Relaxed structures from a DFT study of a vacancy of N in Si3N4 (P63/m); on the N site with 3 Si at a mean 1.73 Å

They can include metastable forms, forms that only their symmetry keeps from distorting, and reference structures, such as a clean host or a free molecule. Many lattices were held, and may come from another functional. Learned potentials proposed many of the starting structures, and made any amorphous part.

A supercell with the defect (95 N and 72 Si atoms, net moment 1 μB), relaxed in HSE06:
167
Lattice="0 -13.173 0 11.4082 -6.5865 0 -3.8027 6.5865 11.6245" pbc="T T T"
N 8.649 -15.365 0.737
Si 5.414 -14.683 0.717
Si 10.044 -14.338 0.732
N 5.224 -12.961 0.728
N 1.374 -11.26 0.704
N 8.971 -11.206 0.735
Si -0.201 -10.517 0.719
Si 7.392 -10.481 0.736
N 0.015 -8.797 0.73
N 4.815 -8.763 0.721
N 7.59 -8.763 0.729
Si 1.599 -8.107 0.725
Si 9.182 -8.099 0.731
Si 6.206 -7.723 0.715
N 1.412 -6.381 0.723
N 9.006 -6.375 0.727
N 5.173 -4.61 0.73
Si 3.588 -3.92 0.721
N 1.01 -2.175 0.722
N 3.822 -2.208 0.659
Si 2.43 -1.178 0.713
N 10.396 -17.59 2.176
Si 7.822 -15.848 2.182
N 6.236 -15.14 2.176
N 2.409 -13.397 2.167
N 10.011 -13.385 2.185
Si 5.188 -12.016 2.181
Si 2.217 -11.671 2.167
Si 9.815 -11.659 2.185
N 3.802 -10.981 2.174
N 6.587 -10.99 2.188
Si 4.015 -9.265 2.177
N 2.43 -8.56 2.18
N 10.028 -8.556 2.179
N 6.187 -6.788 2.176
Si 1.379 -5.431 2.177
Si 8.987 -5.43 2.18
Si 6.014 -5.064 2.178
N -0.003 -4.391 2.181
N 2.781 -4.406 2.177
N 7.606 -4.389 2.181
Si 0.206 -2.674 2.178
N 8.624 -15.347 3.637
Si 5.397 -14.691 3.628
Si 10.034 -14.335 3.639
N 5.214 -12.966 3.633
N 1.379 -11.213 3.619
N 8.981 -11.217 3.645
Si -0.204 -10.505 3.628
Si 7.398 -10.501 3.641
N 0.007 -8.789 3.647
N 4.823 -8.764 3.628
N 7.607 -8.784 3.634
Si 1.597 -8.107 3.634
Si 9.197 -8.106 3.635
Si 6.226 -7.742 3.628
N 1.415 -6.381 3.63
N 9.014 -6.38 3.633
N 5.177 -4.617 3.632
Si 3.593 -3.912 3.628
N 1.016 -2.176 3.631
N 3.806 -2.196 3.615
Si 2.422 -1.159 3.629
Si 5.185 -12.016 5.086
Si 2.213 -11.653 5.079
N 3.804 -10.977 5.082
N 6.593 -11.004 5.092
Si 4.02 -9.262 5.083
N 2.434 -8.555 5.088
N -1.39 -6.811 5.099
N 6.203 -6.795 5.085
Si 1.385 -5.43 5.083
Si 8.984 -5.43 5.086
Si -1.587 -5.086 5.098
Si 6.012 -5.068 5.087
N -0.001 -4.395 5.088
N 2.781 -4.401 5.08
N 7.603 -4.389 5.087
Si 0.211 -2.679 5.085
Si 7.812 -2.673 5.088
N -1.374 -1.973 5.086
N 6.225 -1.968 5.085
N 2.385 -0.205 5.081
N -1.019 2.178 5.081
N 8.615 -15.347 6.544
N 5.203 -12.962 6.539
N 1.371 -11.199 6.527
Si -0.213 -10.508 6.538
Si 7.405 -10.516 6.548
N 4.846 -8.778 6.529
N 7.62 -8.796 6.54
Si 1.612 -8.097 6.547
Si 9.204 -8.106 6.541
Si 6.241 -7.75 6.535
N 1.422 -6.375 6.537
N 9.017 -6.38 6.54
N 5.168 -4.617 6.536
Si 3.589 -3.894 6.531
N 1.012 -2.177 6.541
N 3.787 -2.176 6.531
Si 5.38 -1.512 6.533
Si 2.403 -1.137 6.545
N 8.979 -11.261 6.561
N 0.021 -8.795 6.604
Si -1.372 -7.765 6.554
Si 5.17 -12.016 7.993
N 3.789 -10.974 7.997
N 6.58 -11.002 7.995
Si 4.044 -9.266 7.988
N 2.486 -8.517 7.979
N -1.335 -6.869 8.031
N 6.201 -6.8 7.99
Si 1.397 -5.414 7.984
Si -1.578 -5.133 8.012
Si 5.999 -5.074 7.992
N -0.006 -4.407 7.993
N 2.783 -4.379 7.982
N 7.587 -4.395 7.989
Si 0.205 -2.688 7.992
Si 7.784 -2.676 7.99
N -1.372 -1.972 7.993
N 6.201 -1.974 7.985
N 2.352 -0.175 8.001
Si -2.432 1.161 7.992
Si 2.176 1.563 8.005
N -1.042 2.2 7.983
Si 7.401 -10.515 9.446
N 4.847 -8.776 9.445
N 7.618 -8.796 9.446
Si 1.675 -8.05 9.444
Si -1.312 -7.931 9.445
Si 6.242 -7.748 9.446
N 1.498 -6.328 9.444
N -2.435 -4.67 9.445
N 5.16 -4.625 9.447
Si 3.583 -3.896 9.446
N 1.013 -2.187 9.444
N 3.785 -2.178 9.443
Si -2.206 -1.519 9.445
Si 5.379 -1.515 9.445
Si 2.399 -1.141 9.442
N -2.4 0.207 9.444
N 5.201 0.209 9.445
N 1.318 2.108 9.442
Si -0.319 2.859 9.442
N -2.866 4.432 9.445
Si 5.17 -12.016 10.897
N 3.789 -10.973 10.891
N 6.58 -11.001 10.896
Si 4.044 -9.265 10.902
N 2.487 -8.517 10.91
N -1.336 -6.869 10.86
N 6.201 -6.8 10.902
Si 1.397 -5.414 10.905
Si -1.578 -5.133 10.878
Si 5.999 -5.075 10.902
N -0.006 -4.407 10.895
N 2.783 -4.38 10.909
N 7.587 -4.395 10.903
Si 0.205 -2.688 10.895
Si 7.784 -2.676 10.901
N -1.373 -1.972 10.896
N 6.201 -1.974 10.905
N 2.352 -0.175 10.883
Si -2.433 1.161 10.895
Si 2.176 1.564 10.879
N -1.042 2.201 10.901
